Relaxed surfaces of Hf13Lu3AsTe31 (P3m1)

Miller indices refer to the conventional cell with roughly a = 16.1 Å, c = 6.9 Å. A slab's termination, or an adsorbate's site, needn't be the most stable one. Unless it was free, the lattice is the bulk crystal's, which may come from another functional.

A (0001) slab with CO2H added as an adsorbate (As2CHHf26Lu6O2Te62), relaxed in r2SCAN with the first 64 atoms held:
100
Lattice="16.061 0 0 -8.0305 13.9092 0 0 0 25.7401" pbc="T T F"
Te 1.968 1.136 6.359
Te 6.097 1.096 6.396
Te 9.964 1.096 6.396
Te 14.093 1.136 6.359
Te 0 4.617 6.445
Te 8.03 4.636 6.431
Te 3.997 4.732 6.396
Te 12.064 4.732 6.396
Te 5.931 8.081 6.396
Te 10.13 8.081 6.396
Te -4.032 11.601 6.445
Te 4.032 11.601 6.445
Te 8.03 11.636 6.359
Te -1.989 8.124 6.45
Te 1.989 8.124 6.45
Te 0 11.57 6.45
Hf 0 2.196 8.199
Lu 4.009 2.314 8.155
Hf 8.03 2.314 8.18
Lu 12.052 2.314 8.155
Hf -2.001 5.766 8.179
Hf 2.001 5.766 8.179
Hf 6.019 5.797 8.18
Hf 10.041 5.797 8.18
Hf -4.037 9.293 8.179
Hf 0 9.273 8.188
Hf 4.037 9.293 8.179
Lu 8.03 9.28 8.155
Hf -6.129 12.811 8.199
Hf -2.036 12.759 8.179
Hf 2.036 12.759 8.179
Hf 6.129 12.811 8.199
As 0 0 9.65
Te -1.937 3.507 9.941
Te 1.937 3.507 9.941
Te 6.075 3.508 9.935
Te 9.986 3.508 9.935
Te 8.03 6.894 9.935
Te -4.004 6.961 9.914
Te 0 6.964 9.921
Te 4.004 6.961 9.914
Te -2 10.427 9.921
Te 2 10.427 9.921
Te -5.962 10.478 9.941
Te 5.962 10.478 9.941
Te -4.025 13.834 9.941
Te 4.025 13.834 9.941
Te 0 13.897 9.914
Te 1.963 1.133 13.299
Te 6.089 1.103 13.34
Te 9.972 1.103 13.34
Te 14.098 1.133 13.299
Te 4 4.722 13.34
Te 12.061 4.722 13.34
Te 5.941 8.084 13.34
Te 10.12 8.084 13.34
Te 8.03 11.643 13.299
Te 0 4.614 13.388
Te 8.03 4.636 13.372
Te -1.993 8.122 13.39
Te 1.993 8.122 13.39
Te -4.034 11.602 13.388
Te 0 11.574 13.39
Te 4.034 11.602 13.388
Hf 0.005 2.299 15.07
Lu 4.014 2.314 15.11
Hf 8.029 2.318 15.117
Lu 12.043 2.313 15.104
Hf -2.012 5.787 15.113
Hf 2.015 5.776 15.121
Hf 6.024 5.796 15.117
Hf 10.037 5.798 15.117
Hf -4.044 9.284 15.126
Hf 0.002 9.276 15.125
Hf 4.041 9.28 15.124
Lu 8.032 9.278 15.112
Hf -6.033 12.747 15.084
Hf -2.025 12.767 15.125
Hf 2.023 12.765 15.122
Hf 6.039 12.754 15.082
As -8.025 13.906 16.506
Te -1.937 3.507 16.883
Te 1.926 3.5 16.884
Te 6.079 3.51 16.882
Te 9.981 3.51 16.88
Te 8.03 6.889 16.883
Te -4.007 6.96 16.865
Te 0 6.964 16.857
Te 4.007 6.958 16.866
Te -2 10.427 16.858
Te 2 10.427 16.859
Te -5.964 10.494 16.891
Te 5.962 10.492 16.887
Te -4.036 13.825 16.887
Te 4.034 13.827 16.885
Te 0 13.9 16.866
H -0.713 1.648 18.515
C 7.985 13.769 18.523
O 8.318 12.775 19.087
O -0.485 0.948 19.152

A (0001) slab with CO2H added as an adsorbate (As2CHHf26Lu6O2Te62), relaxed in r2SCAN with the first 64 atoms held:
100
Lattice="16.061 0 0 -8.0305 13.9092 0 0 0 25.7401" pbc="T T F"
Te 1.968 1.136 6.359
Te 6.097 1.096 6.396
Te 9.964 1.096 6.396
Te 14.093 1.136 6.359
Te 0 4.617 6.445
Te 8.03 4.636 6.431
Te 3.997 4.732 6.396
Te 12.064 4.732 6.396
Te 5.931 8.081 6.396
Te 10.13 8.081 6.396
Te -4.032 11.601 6.445
Te 4.032 11.601 6.445
Te 8.03 11.636 6.359
Te -1.989 8.124 6.45
Te 1.989 8.124 6.45
Te 0 11.57 6.45
Hf 0 2.196 8.199
Lu 4.009 2.314 8.155
Hf 8.03 2.314 8.18
Lu 12.052 2.314 8.155
Hf -2.001 5.766 8.179
Hf 2.001 5.766 8.179
Hf 6.019 5.797 8.18
Hf 10.041 5.797 8.18
Hf -4.037 9.293 8.179
Hf 0 9.273 8.188
Hf 4.037 9.293 8.179
Lu 8.03 9.28 8.155
Hf -6.129 12.811 8.199
Hf -2.036 12.759 8.179
Hf 2.036 12.759 8.179
Hf 6.129 12.811 8.199
As 0 0 9.65
Te -1.937 3.507 9.941
Te 1.937 3.507 9.941
Te 6.075 3.508 9.935
Te 9.986 3.508 9.935
Te 8.03 6.894 9.935
Te -4.004 6.961 9.914
Te 0 6.964 9.921
Te 4.004 6.961 9.914
Te -2 10.427 9.921
Te 2 10.427 9.921
Te -5.962 10.478 9.941
Te 5.962 10.478 9.941
Te -4.025 13.834 9.941
Te 4.025 13.834 9.941
Te 0 13.897 9.914
Te 1.963 1.133 13.299
Te 6.089 1.103 13.34
Te 9.972 1.103 13.34
Te 14.098 1.133 13.299
Te 4 4.722 13.34
Te 12.061 4.722 13.34
Te 5.941 8.084 13.34
Te 10.12 8.084 13.34
Te 8.03 11.643 13.299
Te 0 4.614 13.388
Te 8.03 4.636 13.372
Te -1.993 8.122 13.39
Te 1.993 8.122 13.39
Te -4.034 11.602 13.388
Te 0 11.574 13.39
Te 4.034 11.602 13.388
Hf 0.004 2.338 15.079
Lu 4.015 2.318 15.113
Hf 8.03 2.32 15.116
Lu 12.048 2.316 15.11
Hf -2.015 5.775 15.124
Hf 2.019 5.776 15.123
Hf 6.024 5.794 15.116
Hf 10.037 5.795 15.116
Hf -4.037 9.276 15.124
Hf 0.002 9.274 15.124
Hf 4.04 9.276 15.125
Lu 8.029 9.276 15.11
Hf -6.004 12.744 15.079
Hf 6.013 12.745 15.053
Hf -2.018 12.77 15.123
Hf 2.023 12.77 15.125
As 8.017 13.901 16.466
Te -1.924 3.494 16.891
Te 1.934 3.51 16.878
Te 6.081 3.511 16.882
Te 9.982 3.509 16.881
Te 8.03 6.89 16.881
Te -4.009 6.958 16.868
Te 0 6.964 16.857
Te 4.012 6.961 16.869
Te -2 10.427 16.857
Te 2 10.428 16.857
Te -5.966 10.496 16.891
Te 5.965 10.5 16.883
Te -4.024 13.829 16.878
Te 4.045 13.825 16.883
Te 0.003 13.903 16.869
O 7.649 13.689 18.282
O 1.491 0.861 18.952
C 0.468 0.27 19.178
H 0.091 0.052 20.189

A (0001) slab with CO2H added as an adsorbate (As2CHHf26Lu6O2Te62), relaxed in r2SCAN with the first 64 atoms held:
100
Lattice="16.061 0 0 -8.0305 13.9092 0 0 0 25.7401" pbc="T T F"
Te 1.968 1.136 6.359
Te 6.097 1.096 6.396
Te 9.964 1.096 6.396
Te 14.093 1.136 6.359
Te 0 4.617 6.445
Te 8.03 4.636 6.431
Te 3.997 4.732 6.396
Te 12.064 4.732 6.396
Te 5.931 8.081 6.396
Te 10.13 8.081 6.396
Te -4.032 11.601 6.445
Te 4.032 11.601 6.445
Te 8.03 11.636 6.359
Te -1.989 8.124 6.45
Te 1.989 8.124 6.45
Te 0 11.57 6.45
Hf 0 2.196 8.199
Lu 4.009 2.314 8.155
Hf 8.03 2.314 8.18
Lu 12.052 2.314 8.155
Hf -2.001 5.766 8.179
Hf 2.001 5.766 8.179
Hf 6.019 5.797 8.18
Hf 10.041 5.797 8.18
Hf -4.037 9.293 8.179
Hf 0 9.273 8.188
Hf 4.037 9.293 8.179
Lu 8.03 9.28 8.155
Hf -6.129 12.811 8.199
Hf -2.036 12.759 8.179
Hf 2.036 12.759 8.179
Hf 6.129 12.811 8.199
As 0 0 9.65
Te -1.937 3.507 9.941
Te 1.937 3.507 9.941
Te 6.075 3.508 9.935
Te 9.986 3.508 9.935
Te 8.03 6.894 9.935
Te -4.004 6.961 9.914
Te 0 6.964 9.921
Te 4.004 6.961 9.914
Te -2 10.427 9.921
Te 2 10.427 9.921
Te -5.962 10.478 9.941
Te 5.962 10.478 9.941
Te -4.025 13.834 9.941
Te 4.025 13.834 9.941
Te 0 13.897 9.914
Te 1.963 1.133 13.299
Te 6.089 1.103 13.34
Te 9.972 1.103 13.34
Te 14.098 1.133 13.299
Te 4 4.722 13.34
Te 12.061 4.722 13.34
Te 5.941 8.084 13.34
Te 10.12 8.084 13.34
Te 8.03 11.643 13.299
Te 0 4.614 13.388
Te 8.03 4.636 13.372
Te -1.993 8.122 13.39
Te 1.993 8.122 13.39
Te -4.034 11.602 13.388
Te 0 11.574 13.39
Te 4.034 11.602 13.388
Hf 3.94 9.24 15.042
Lu 8.073 9.271 15.049
Hf -5.974 12.7 15.015
Hf 1.944 12.702 15.038
Lu 4.005 2.323 15.095
Hf 8.018 2.32 15.108
Hf 0.021 2.401 15.123
Lu 12.062 2.369 15.053
Hf -2.024 5.803 15.114
Hf 2.029 5.79 15.106
Hf 6.02 5.793 15.107
Hf 10.031 5.797 15.109
Hf -4.03 9.258 15.126
Hf -0.036 9.257 15.144
Hf -2.025 12.786 15.125
Hf 6.136 12.778 15.102
O 8.171 13.281 15.875
Te 1.997 10.433 16.845
Te 6.074 3.516 16.869
Te 9.987 3.505 16.865
Te -1.994 3.591 16.873
Te 1.995 3.613 16.882
Te 8.025 6.919 16.865
Te -0.001 6.976 16.854
Te 4.014 6.985 16.851
Te 12.035 6.965 16.865
Te -2.004 10.438 16.855
Te -5.955 10.472 16.875
Te -4.097 13.835 16.878
Te -0.033 13.899 16.855
C 0.133 0.016 17.04
Te 11.76 0.049 16.978
O 0.03 1.25 17.036
Te 5.926 10.298 16.975
As 5.824 12.751 17.861
H -7.572 13.377 17.925
